Relaxed structures from a DFT study of gaseous Ru(dmae); name: (2-dimethylaminoethoxo)ruthenium

They can include metastable forms and fragments. An ion may have rearranged or come apart. Learned potentials proposed many of the starting structures.

The neutral form of Ru(dmae) (4 C, 10 H, 1 N, 1 O and 1 Ru atoms, doublet), relaxed in ωB97X-D3(BJ):
17
pbc="F F F"
Ru -0.403 -1.938 1.039
O -1.42 -0.604 1.941
C -1.203 0.686 1.438
C -0.838 0.609 -0.039
N 0.226 -0.418 -0.24
C 1.536 0.107 0.186
C 0.295 -0.798 -1.658
H -2.119 1.3 1.543
H -0.406 1.208 2.006
H -0.508 1.583 -0.45
H -1.718 0.266 -0.602
H 1.823 0.984 -0.427
H 1.495 0.395 1.243
H 2.296 -0.678 0.071
H 1.065 -1.572 -1.788
H 0.554 0.073 -2.291
H -0.675 -1.204 -1.973

The cation of Ru(dmae) (4 C, 10 H, 1 N, 1 O and 1 Ru atoms, charge +1, triplet), relaxed in ωB97X-D3(BJ):
17
pbc="F F F"
Ru 1.255 -1.758 0.354
O 2.383 -0.317 0.241
C 1.768 0.924 -0.109
C 0.352 0.907 0.435
N -0.271 -0.418 0.096
C -0.712 -0.454 -1.321
C -1.42 -0.694 0.987
H 2.35 1.743 0.341
H 1.797 1.051 -1.204
H -0.272 1.729 0.048
H 0.379 0.974 1.532
H -1.502 0.295 -1.493
H 0.137 -0.24 -1.984
H -1.112 -1.451 -1.554
H -1.862 -1.666 0.723
H -2.19 0.087 0.875
H -1.08 -0.712 2.032

The anion of Ru(dmae) (4 C, 10 H, 1 N, 1 O and 1 Ru atoms, charge -1, quintet), relaxed in ωB97X-D3(BJ):
17
pbc="F F F"
Ru -0.403 -2.187 1.203
O -1.392 -0.508 2.046
C -1.178 0.704 1.442
C -0.857 0.572 -0.055
N 0.226 -0.387 -0.298
C 1.508 0.093 0.201
C 0.321 -0.751 -1.701
H -2.074 1.373 1.501
H -0.357 1.293 1.926
H -0.611 1.564 -0.505
H -1.752 0.175 -0.561
H 1.813 1.042 -0.297
H 1.45 0.263 1.285
H 2.277 -0.672 0.02
H 1.094 -1.523 -1.829
H 0.572 0.126 -2.342
H -0.637 -1.175 -2.036
